Relaxed structures from a DFT study of the reaction Si3H8(g) + H* → SiH3* + Si2H6(g) (exchange with a surface group; the molecule's Si atom gives one of its own H atoms to the leaving group, and takes the surface's) at a surface Ge atom next to Si on H-covered Si(001)-2×1

They can include metastable forms and reference structures, such as a clean host or a free molecule. Learned potentials proposed many of the starting structures, and made any amorphous part.

A slab (GeH56Si114), relaxed in r2SCAN+rVV10 with the first 64 atoms held:
171
Lattice="15.3748 0 0 0 15.3748 0 0 0 27.5" pbc="T T F"
H 1.922 0.789 6
H 5.766 0.789 6
H 9.609 0.789 6
H 13.453 0.789 6
H 1.922 3.055 6
H 5.766 3.055 6
H 9.609 3.055 6
H 13.453 3.055 6
H 1.922 4.633 6
H 5.766 4.633 6
H 9.609 4.633 6
H 13.453 4.633 6
H 1.922 6.899 6
H 5.766 6.899 6
H 9.609 6.899 6
H 13.453 6.899 6
H 1.922 8.476 6
H 5.766 8.476 6
H 9.609 8.476 6
H 13.453 8.476 6
H 1.922 10.742 6
H 5.766 10.742 6
H 9.609 10.742 6
H 13.453 10.742 6
H 1.922 12.32 6
H 5.766 12.32 6
H 9.609 12.32 6
H 13.453 12.32 6
H 1.922 14.586 6
H 5.766 14.586 6
H 9.609 14.586 6
H 13.453 14.586 6
Si 1.922 1.922 6.968
Si 5.766 1.922 6.968
Si 9.609 1.922 6.968
Si 13.453 1.922 6.968
Si 1.922 5.766 6.968
Si 5.766 5.766 6.968
Si 9.609 5.766 6.968
Si 13.453 5.766 6.968
Si 1.922 9.609 6.968
Si 5.766 9.609 6.968
Si 9.609 9.609 6.968
Si 13.453 9.609 6.968
Si 1.922 13.453 6.968
Si 5.766 13.453 6.968
Si 9.609 13.453 6.968
Si 13.453 13.453 6.968
Si 0 1.922 8.327
Si 3.844 1.922 8.327
Si 7.687 1.922 8.327
Si 11.531 1.922 8.327
Si 0 5.766 8.327
Si 3.844 5.766 8.327
Si 7.687 5.766 8.327
Si 11.531 5.766 8.327
Si 0 9.609 8.327
Si 3.844 9.609 8.327
Si 7.687 9.609 8.327
Si 11.531 9.609 8.327
Si 0 13.453 8.327
Si 3.844 13.453 8.327
Si 7.687 13.453 8.327
Si 11.531 13.453 8.327
Si 3.877 0 9.684
Si 7.653 0.001 9.685
Si 11.563 -0.001 9.682
Si 15.343 -0.001 9.682
Si 3.876 3.843 9.685
Si 7.655 3.844 9.686
Si 11.563 3.843 9.683
Si 15.344 3.843 9.684
Si 3.878 7.687 9.685
Si 7.653 7.687 9.685
Si 11.562 7.688 9.683
Si 15.343 7.688 9.683
Si 3.876 11.531 9.683
Si 7.655 11.531 9.685
Si 11.565 11.531 9.683
Si 15.343 11.531 9.683
Si 1.922 -0.001 10.958
Si 9.609 0 10.956
Si 1.923 3.843 10.96
Si 9.61 3.844 10.961
Si 1.923 7.687 10.958
Si 9.607 7.689 10.959
Si 1.922 11.53 10.958
Si 9.611 11.53 10.957
Si 5.764 0.003 11.129
Si 5.764 3.842 11.129
Si 13.454 3.842 11.121
Si 5.766 7.685 11.132
Si 13.452 7.691 11.12
Si 5.764 11.531 11.125
Si 13.454 11.532 11.123
Si 13.453 15.37 11.119
Si 1.923 1.92 12.276
Si 9.609 1.919 12.275
Si 1.923 5.766 12.276
Si 9.61 5.768 12.275
Si 1.922 9.609 12.274
Si 9.608 9.611 12.278
Si 1.922 13.453 12.274
Si 9.612 13.453 12.27
Si 5.763 1.924 12.537
Si 13.452 1.915 12.517
Si 5.761 5.761 12.535
Si 13.454 5.769 12.515
Si 5.763 9.611 12.53
Si 13.453 9.612 12.524
Si 5.763 13.454 12.527
Si 13.453 13.452 12.525
Si 0.102 1.915 13.759
Si 3.73 1.92 13.779
Si 7.798 1.916 13.775
Si 11.429 1.914 13.76
Si 7.797 5.749 13.766
Si 0.102 5.77 13.758
Si 3.73 5.765 13.779
Si 11.431 5.769 13.759
Si 0.108 9.61 13.766
Si 3.732 9.608 13.77
Si 7.794 9.631 13.766
Si 11.425 9.613 13.768
Si 0.108 13.452 13.766
Si 3.733 13.453 13.769
Si 7.798 13.457 13.76
Si 11.422 13.453 13.766
Si 10.817 -0.001 14.989
Si 0.687 3.843 14.972
Si 3.088 3.842 14.979
Si 8.442 3.838 14.966
Si 10.841 3.842 14.974
Si 0.712 7.687 14.986
Si 3.12 7.689 14.994
Ge 8.406 7.689 15.027
Si 10.852 7.688 14.993
Si 0.715 11.531 14.986
Si 3.124 11.531 14.988
Si 8.405 11.544 14.988
Si 10.813 11.534 14.988
Si 0.712 15.373 14.986
Si 3.12 15.371 14.993
Si 8.41 15.369 14.984
H 5.807 2.076 16.311
H 0.172 0 16.378
H 11.352 0 16.383
H 0.157 3.842 16.368
H 3.566 3.837 16.394
H 11.366 3.842 16.372
H 7.956 3.858 16.377
H 5.765 5.481 16.367
H 0.171 7.686 16.377
H 3.651 7.694 16.389
H 11.4 7.686 16.381
H 0.178 11.531 16.379
H 3.658 11.532 16.382
H 7.867 11.545 16.381
H 11.35 11.536 16.382
H 7.864 15.344 16.373
H 3.65 15.364 16.389
H 7.855 7.691 16.46
Si 5.844 2.573 17.717
Si 5.815 4.924 17.746
H 8.975 2.043 18.064
H 4.625 2.056 18.4
H 7.038 5.448 18.409
H 4.628 5.418 18.492
Si 7.733 1.741 18.823
H 7.644 0.272 19.022
H 7.832 2.39 20.158

A slab (GeH56Si114), relaxed in r2SCAN+rVV10 with the first 64 atoms held:
171
Lattice="15.3748 0 0 0 15.3748 0 0 0 27.5" pbc="T T F"
H 1.922 0.789 6
H 5.766 0.789 6
H 9.609 0.789 6
H 13.453 0.789 6
H 1.922 3.055 6
H 5.766 3.055 6
H 9.609 3.055 6
H 13.453 3.055 6
H 1.922 4.633 6
H 5.766 4.633 6
H 9.609 4.633 6
H 13.453 4.633 6
H 1.922 6.899 6
H 5.766 6.899 6
H 9.609 6.899 6
H 13.453 6.899 6
H 1.922 8.476 6
H 5.766 8.476 6
H 9.609 8.476 6
H 13.453 8.476 6
H 1.922 10.742 6
H 5.766 10.742 6
H 9.609 10.742 6
H 13.453 10.742 6
H 1.922 12.32 6
H 5.766 12.32 6
H 9.609 12.32 6
H 13.453 12.32 6
H 1.922 14.586 6
H 5.766 14.586 6
H 9.609 14.586 6
H 13.453 14.586 6
Si 1.922 1.922 6.968
Si 5.766 1.922 6.968
Si 9.609 1.922 6.968
Si 13.453 1.922 6.968
Si 1.922 5.766 6.968
Si 5.766 5.766 6.968
Si 9.609 5.766 6.968
Si 13.453 5.766 6.968
Si 1.922 9.609 6.968
Si 5.766 9.609 6.968
Si 9.609 9.609 6.968
Si 13.453 9.609 6.968
Si 1.922 13.453 6.968
Si 5.766 13.453 6.968
Si 9.609 13.453 6.968
Si 13.453 13.453 6.968
Si 0 1.922 8.327
Si 3.844 1.922 8.327
Si 7.687 1.922 8.327
Si 11.531 1.922 8.327
Si 0 5.766 8.327
Si 3.844 5.766 8.327
Si 7.687 5.766 8.327
Si 11.531 5.766 8.327
Si 0 9.609 8.327
Si 3.844 9.609 8.327
Si 7.687 9.609 8.327
Si 11.531 9.609 8.327
Si 0 13.453 8.327
Si 3.844 13.453 8.327
Si 7.687 13.453 8.327
Si 11.531 13.453 8.327
Si 3.877 0 9.684
Si 7.654 0 9.684
Si 11.564 0 9.683
Si 15.342 0 9.683
Si 3.876 3.843 9.683
Si 7.655 3.844 9.684
Si 11.566 3.843 9.681
Si 15.343 3.843 9.682
Si 3.878 7.688 9.685
Si 7.654 7.688 9.685
Si 11.561 7.688 9.685
Si 15.342 7.687 9.684
Si 3.877 11.531 9.685
Si 7.654 11.531 9.686
Si 11.562 11.531 9.685
Si 15.343 11.531 9.684
Si 1.922 0 10.958
Si 9.61 -0.001 10.957
Si 1.922 3.844 10.957
Si 9.613 3.844 10.954
Si 1.922 7.687 10.958
Si 9.607 7.689 10.962
Si 1.923 11.531 10.96
Si 9.608 11.53 10.963
Si 13.453 0.001 11.123
Si 5.764 3.843 11.124
Si 13.454 3.843 11.121
Si 5.767 7.689 11.13
Si 13.452 7.686 11.124
Si 5.765 11.532 11.13
Si 13.453 11.532 11.122
Si 5.765 15.373 11.127
Si 1.922 1.922 12.273
Si 9.612 1.923 12.269
Si 1.922 5.765 12.274
Si 9.611 5.763 12.273
Si 1.922 9.608 12.275
Si 9.605 9.609 12.283
Si 1.922 13.454 12.275
Si 9.607 13.455 12.277
Si 5.764 1.921 12.526
Si 13.453 1.923 12.523
Si 5.762 5.763 12.527
Si 13.454 5.762 12.522
Si 5.764 9.611 12.535
Si 13.452 9.61 12.522
Si 5.765 13.454 12.533
Si 13.452 13.454 12.522
Si 0.107 1.923 13.764
Si 3.733 1.922 13.768
Si 7.799 1.92 13.758
Si 11.424 1.923 13.763
Si 7.796 5.74 13.757
Si 0.107 5.764 13.764
Si 3.732 5.765 13.77
Si 11.426 5.761 13.765
Si 0.105 9.608 13.763
Si 3.732 9.607 13.773
Si 7.792 9.627 13.779
Si 11.426 9.611 13.767
Si 0.105 13.454 13.763
Si 3.733 13.456 13.773
Si 7.795 13.462 13.776
Si 11.424 13.455 13.765
Si 0.71 0.001 14.983
Si 3.117 0.003 14.989
Si 8.412 0.01 14.984
Si 10.819 0.003 14.984
Si 0.715 3.843 14.986
Si 3.124 3.843 14.988
Si 8.405 3.832 14.985
Si 10.813 3.841 14.986
Si 0.71 7.686 14.984
Si 3.118 7.685 14.99
Ge 8.41 7.675 15.021
Si 10.854 7.684 14.991
Si 0.707 11.531 14.982
Si 3.113 11.531 14.979
Si 8.416 11.544 14.988
Si 10.822 11.534 14.986
H 0.173 0.001 16.377
H 3.64 0.011 16.386
H 7.883 0.041 16.379
H 11.354 0.004 16.378
H 0.178 3.843 16.379
H 3.658 3.841 16.382
H 7.865 3.834 16.377
H 11.349 3.84 16.38
H 0.174 7.686 16.377
H 3.641 7.68 16.388
H 11.398 7.682 16.381
H 0.175 11.531 16.377
H 3.631 11.532 16.378
H 7.899 11.547 16.388
H 11.355 11.536 16.381
H 7.867 7.638 16.456
H 5.785 9.636 16.483
H 5.766 13.422 16.477
Si 5.979 13.454 17.95
Si 6.029 9.624 17.952
H 7.496 9.621 18.185
H 7.439 13.516 18.213
H 5.457 8.372 18.512
H 5.348 14.686 18.491
H 3.636 11.506 18.908
Si 5.122 11.527 18.962
H 5.524 11.537 20.396

A slab (GeH56Si114), relaxed in r2SCAN+rVV10 with the first 64 atoms held:
171
Lattice="15.3748 0 0 0 15.3748 0 0 0 27.5" pbc="T T F"
H 1.922 0.789 6
H 5.766 0.789 6
H 9.609 0.789 6
H 13.453 0.789 6
H 1.922 3.055 6
H 5.766 3.055 6
H 9.609 3.055 6
H 13.453 3.055 6
H 1.922 4.633 6
H 5.766 4.633 6
H 9.609 4.633 6
H 13.453 4.633 6
H 1.922 6.899 6
H 5.766 6.899 6
H 9.609 6.899 6
H 13.453 6.899 6
H 1.922 8.476 6
H 5.766 8.476 6
H 9.609 8.476 6
H 13.453 8.476 6
H 1.922 10.742 6
H 5.766 10.742 6
H 9.609 10.742 6
H 13.453 10.742 6
H 1.922 12.32 6
H 5.766 12.32 6
H 9.609 12.32 6
H 13.453 12.32 6
H 1.922 14.586 6
H 5.766 14.586 6
H 9.609 14.586 6
H 13.453 14.586 6
Si 1.922 1.922 6.968
Si 5.766 1.922 6.968
Si 9.609 1.922 6.968
Si 13.453 1.922 6.968
Si 1.922 5.766 6.968
Si 5.766 5.766 6.968
Si 9.609 5.766 6.968
Si 13.453 5.766 6.968
Si 1.922 9.609 6.968
Si 5.766 9.609 6.968
Si 9.609 9.609 6.968
Si 13.453 9.609 6.968
Si 1.922 13.453 6.968
Si 5.766 13.453 6.968
Si 9.609 13.453 6.968
Si 13.453 13.453 6.968
Si 0 1.922 8.327
Si 3.844 1.922 8.327
Si 7.687 1.922 8.327
Si 11.531 1.922 8.327
Si 0 5.766 8.327
Si 3.844 5.766 8.327
Si 7.687 5.766 8.327
Si 11.531 5.766 8.327
Si 0 9.609 8.327
Si 3.844 9.609 8.327
Si 7.687 9.609 8.327
Si 11.531 9.609 8.327
Si 0 13.453 8.327
Si 3.844 13.453 8.327
Si 7.687 13.453 8.327
Si 11.531 13.453 8.327
Si 3.876 0 9.683
Si 7.655 0 9.683
Si 11.566 -0.001 9.682
Si 15.343 0 9.684
Si 3.876 3.844 9.684
Si 7.655 3.845 9.685
Si 11.564 3.844 9.684
Si 15.342 3.844 9.684
Si 3.877 7.686 9.685
Si 7.655 7.687 9.685
Si 11.561 7.686 9.687
Si 15.341 7.687 9.685
Si 3.874 11.532 9.682
Si 7.655 11.531 9.683
Si 11.568 11.532 9.681
Si 15.343 11.531 9.683
Si 1.922 0 10.958
Si 1.922 3.844 10.959
Si 9.61 3.846 10.96
Si 1.922 7.686 10.96
Si 9.606 7.684 10.966
Si 1.922 11.531 10.959
Si 9.614 11.535 10.952
Si 9.612 15.373 10.953
Si 5.764 -0.001 11.123
Si 13.454 -0.001 11.125
Si 5.764 3.843 11.125
Si 13.453 3.844 11.126
Si 5.767 7.685 11.128
Si 13.451 7.686 11.128
Si 5.763 11.535 11.12
Si 13.455 11.532 11.124
Si 1.923 1.922 12.275
Si 9.613 1.918 12.266
Si 1.922 5.765 12.277
Si 9.604 5.761 12.288
Si 1.922 9.609 12.275
Si 9.615 9.616 12.268
Si 1.922 13.453 12.274
Si 9.611 13.453 12.272
Si 5.763 1.92 12.524
Si 13.454 1.921 12.527
Si 5.762 5.762 12.532
Si 13.451 5.763 12.531
Si 5.758 9.614 12.52
Si 13.455 9.612 12.526
Si 5.765 13.454 12.526
Si 13.453 13.453 12.528
Si 7.793 9.646 13.741
Si 0.11 1.922 13.768
Si 3.735 1.922 13.769
Si 7.799 1.913 13.753
Si 11.423 1.92 13.763
Si 7.786 5.737 13.78
Si 0.108 5.765 13.77
Si 3.733 5.764 13.774
Si 11.422 5.76 13.779
Si 0.11 9.61 13.768
Si 3.733 9.61 13.77
Si 11.425 9.616 13.766
Si 0.11 13.453 13.768
Si 3.735 13.453 13.768
Si 7.797 13.458 13.764
Si 11.422 13.452 13.768
Si 0.718 0 14.987
Si 3.126 0 14.987
Si 8.406 0.002 14.982
Si 10.813 0 14.985
Si 0.718 3.843 14.989
Si 3.126 3.842 14.992
Si 8.404 3.815 14.992
Si 10.812 3.833 14.994
Si 0.717 7.688 14.988
Si 3.126 7.688 14.991
Ge 8.4 7.707 14.992
Si 10.845 7.694 14.992
Si 0.718 11.531 14.988
Si 3.126 11.532 14.988
Si 8.402 11.542 14.987
Si 10.811 11.533 14.991
H 0.182 -0.001 16.381
H 3.662 0 16.381
H 7.866 0.007 16.374
H 11.348 0.002 16.379
H 0.18 3.841 16.382
H 3.66 3.84 16.386
H 7.859 3.767 16.38
H 11.353 3.819 16.385
H 0.18 7.689 16.382
H 3.659 7.691 16.386
H 11.384 7.703 16.385
H 7.825 7.769 16.416
H 0.181 11.531 16.381
H 3.662 11.532 16.381
H 7.857 11.531 16.377
H 11.347 11.533 16.385
H 6.092 5.766 16.92
H 9.487 5.694 17.322
H 9.353 9.298 17.996
Si 6.487 6.213 18.281
H 5.959 7.587 18.488
Si 8.823 6.199 18.556
Si 9.663 8.321 19.073
H 5.845 5.314 19.276
H 11.136 8.277 19.26
H 9.189 5.268 19.661
H 9.041 8.801 20.334

A slab (GeH50Si112), relaxed in r2SCAN+rVV10 with the first 64 atoms held:
163
Lattice="15.3748 0 0 0 15.3748 0 0 0 27.5" pbc="T T F"
H 1.922 0.789 6
H 5.766 0.789 6
H 9.609 0.789 6
H 13.453 0.789 6
H 1.922 3.055 6
H 5.766 3.055 6
H 9.609 3.055 6
H 13.453 3.055 6
H 1.922 4.633 6
H 5.766 4.633 6
H 9.609 4.633 6
H 13.453 4.633 6
H 1.922 6.899 6
H 5.766 6.899 6
H 9.609 6.899 6
H 13.453 6.899 6
H 1.922 8.476 6
H 5.766 8.476 6
H 9.609 8.476 6
H 13.453 8.476 6
H 1.922 10.742 6
H 5.766 10.742 6
H 9.609 10.742 6
H 13.453 10.742 6
H 1.922 12.32 6
H 5.766 12.32 6
H 9.609 12.32 6
H 13.453 12.32 6
H 1.922 14.586 6
H 5.766 14.586 6
H 9.609 14.586 6
H 13.453 14.586 6
Si 1.922 1.922 6.968
Si 5.766 1.922 6.968
Si 9.609 1.922 6.968
Si 13.453 1.922 6.968
Si 1.922 5.766 6.968
Si 5.766 5.766 6.968
Si 9.609 5.766 6.968
Si 13.453 5.766 6.968
Si 1.922 9.609 6.968
Si 5.766 9.609 6.968
Si 9.609 9.609 6.968
Si 13.453 9.609 6.968
Si 1.922 13.453 6.968
Si 5.766 13.453 6.968
Si 9.609 13.453 6.968
Si 13.453 13.453 6.968
Si 0 1.922 8.327
Si 3.844 1.922 8.327
Si 7.687 1.922 8.327
Si 11.531 1.922 8.327
Si 0 5.766 8.327
Si 3.844 5.766 8.327
Si 7.687 5.766 8.327
Si 11.531 5.766 8.327
Si 0 9.609 8.327
Si 3.844 9.609 8.327
Si 7.687 9.609 8.327
Si 11.531 9.609 8.327
Si 0 13.453 8.327
Si 3.844 13.453 8.327
Si 7.687 13.453 8.327
Si 11.531 13.453 8.327
Si 3.876 0 9.684
Si 7.654 0 9.684
Si 11.564 0 9.684
Si 15.342 0 9.684
Si 3.876 3.843 9.684
Si 7.655 3.844 9.684
Si 11.565 3.843 9.683
Si 15.342 3.843 9.683
Si 3.877 7.687 9.685
Si 7.654 7.688 9.685
Si 11.562 7.687 9.686
Si 15.341 7.687 9.685
Si 3.877 11.531 9.684
Si 7.655 11.531 9.684
Si 11.565 11.532 9.683
Si 15.343 11.531 9.684
Si 1.922 0 10.958
Si 9.61 0 10.957
Si 1.922 3.843 10.958
Si 9.611 3.843 10.958
Si 1.921 7.687 10.959
Si 9.607 7.687 10.962
Si 1.923 11.531 10.958
Si 9.611 11.532 10.957
Si 5.764 0 11.125
Si 13.453 0 11.126
Si 5.765 3.843 11.125
Si 13.453 3.842 11.124
Si 5.766 7.688 11.127
Si 13.451 7.687 11.127
Si 5.765 11.531 11.125
Si 13.454 11.532 11.124
Si 1.922 1.922 12.274
Si 9.61 1.921 12.272
Si 1.921 5.765 12.274
Si 9.608 5.763 12.276
Si 1.922 9.609 12.275
Si 9.61 9.612 12.275
Si 1.922 13.453 12.274
Si 9.609 13.454 12.272
Si 5.764 1.921 12.527
Si 13.452 1.922 12.528
Si 5.763 5.764 12.528
Si 13.452 5.762 12.525
Si 5.764 9.61 12.529
Si 13.452 9.612 12.525
Si 5.765 13.454 12.527
Si 13.453 13.453 12.528
Si 0.109 1.922 13.768
Si 3.734 1.922 13.768
Si 7.796 1.917 13.764
Si 11.421 1.922 13.768
Si 7.795 5.747 13.763
Si 0.107 5.764 13.766
Si 3.733 5.766 13.769
Si 11.422 5.761 13.768
Si 0.108 9.61 13.766
Si 3.733 9.609 13.77
Si 7.797 9.628 13.761
Si 11.423 9.614 13.768
Si 0.109 13.453 13.768
Si 3.734 13.453 13.768
Si 7.796 13.458 13.764
Si 11.421 13.453 13.767
Si 0.717 0 14.987
Si 3.126 0 14.988
Si 8.405 0 14.986
Si 10.813 0 14.987
Si 0.717 3.844 14.987
Si 3.126 3.844 14.988
Si 8.401 3.833 14.988
Si 10.809 3.841 14.99
Si 0.711 7.687 14.984
Si 3.118 7.687 14.988
Ge 8.392 7.688 15.04
Si 10.841 7.687 14.986
Si 0.717 11.53 14.988
Si 3.126 11.531 14.989
Si 8.402 11.541 14.987
Si 10.81 11.534 14.99
H 0.182 0 16.381
H 3.661 0 16.382
H 7.868 0 16.379
H 11.348 0 16.381
H 0.18 3.844 16.381
H 3.663 3.845 16.381
H 7.861 3.83 16.38
H 11.346 3.841 16.383
H 0.176 7.687 16.378
H 3.641 7.686 16.385
H 11.386 7.686 16.377
H 0.181 11.529 16.381
H 3.662 11.53 16.382
H 7.862 11.541 16.379
H 11.349 11.539 16.383
Si 7.591 7.708 17.272
H 6.11 7.806 17.292
H 8.007 6.465 17.968
H 8.161 8.877 17.99
